Relaxed surfaces of Sb11S18 (P1)

Miller indices refer to the conventional cell with roughly a = 6.9 Å, b = 7.7 Å, c = 15.4 Å, alpha = 75.8°, beta = 81.2°, gamma = 73.5°. A slab's termination, or an adsorbate's site, needn't be the most stable one. Unless it was free, the lattice is the bulk crystal's, which may come from another functional.

A (01-1) slab (36 S and 22 Sb atoms), relaxed in r2SCAN+rVV10 with the first 23 atoms held:
58
Lattice="6.6421 0 0 1.8517 18.148 0 0 0 26.6188" pbc="T T F"
S 4.888 7.372 11.046
S 6.395 4.259 11.156
S 5.414 11.437 11.211
S 2.12 9.621 11.467
Sb 2.05 2.956 11.738
Sb 0.77 6.462 11.889
S 5.031 15.621 11.947
S 2.04 17.757 11.889
S 1.875 13.535 11.96
S 4.101 1.656 12.313
S 2.926 4.971 12.604
Sb 4.254 9.166 12.675
Sb 7.585 11.508 13.247
Sb 4.091 13.682 13.372
S 0.854 2.274 13.796
S 6.156 5.27 14.354
S 3.238 7.499 14.377
S 6.678 9.23 14.63
S 3.039 11.328 14.665
Sb 2.963 0.116 14.85
S 6.455 13.156 14.971
S 3.184 15.232 15.026
Sb 1.725 4.242 15.111
Sb 5.223 15.548 7.228
S 5.219 6.438 7.844
S 3.638 9.484 8.123
S 7.656 11.689 8.339
S 4.474 13.43 8.266
S 7.335 15.531 8.376
S 3.969 17.146 8.57
Sb 6.982 4.977 8.686
Sb 5.757 8.571 9.006
S 6.343 1.808 9.1
S 1.621 1.672 9.611
S 1.72 6.742 9.57
Sb 3.074 11.278 9.682
Sb 6.526 13.363 9.737
Sb 4.895 0.104 10.547
Sb 3.027 15.874 10.517
S 6.891 16.983 15.314
S 3.986 2.308 15.582
Sb 5.372 7.021 15.925
Sb 2.09 9.247 15.967
Sb 5.358 11.444 16.556
Sb 2.386 13.752 16.863
S 0.597 3.191 17.176
S 3.832 18.138 17.159
S 4.268 5.362 17.505
Sb 6.335 16.44 17.638
S 0.958 7.025 17.681
Sb 3.403 1.828 17.955
S 7.46 10.946 17.957
S 4.523 13.197 18.036
S 4.36 9.061 18.153
S 1.944 15.544 18.388
Sb 6.375 4.909 18.593
S 5.218 0.364 18.715
Sb 6.5 8.938 19.108
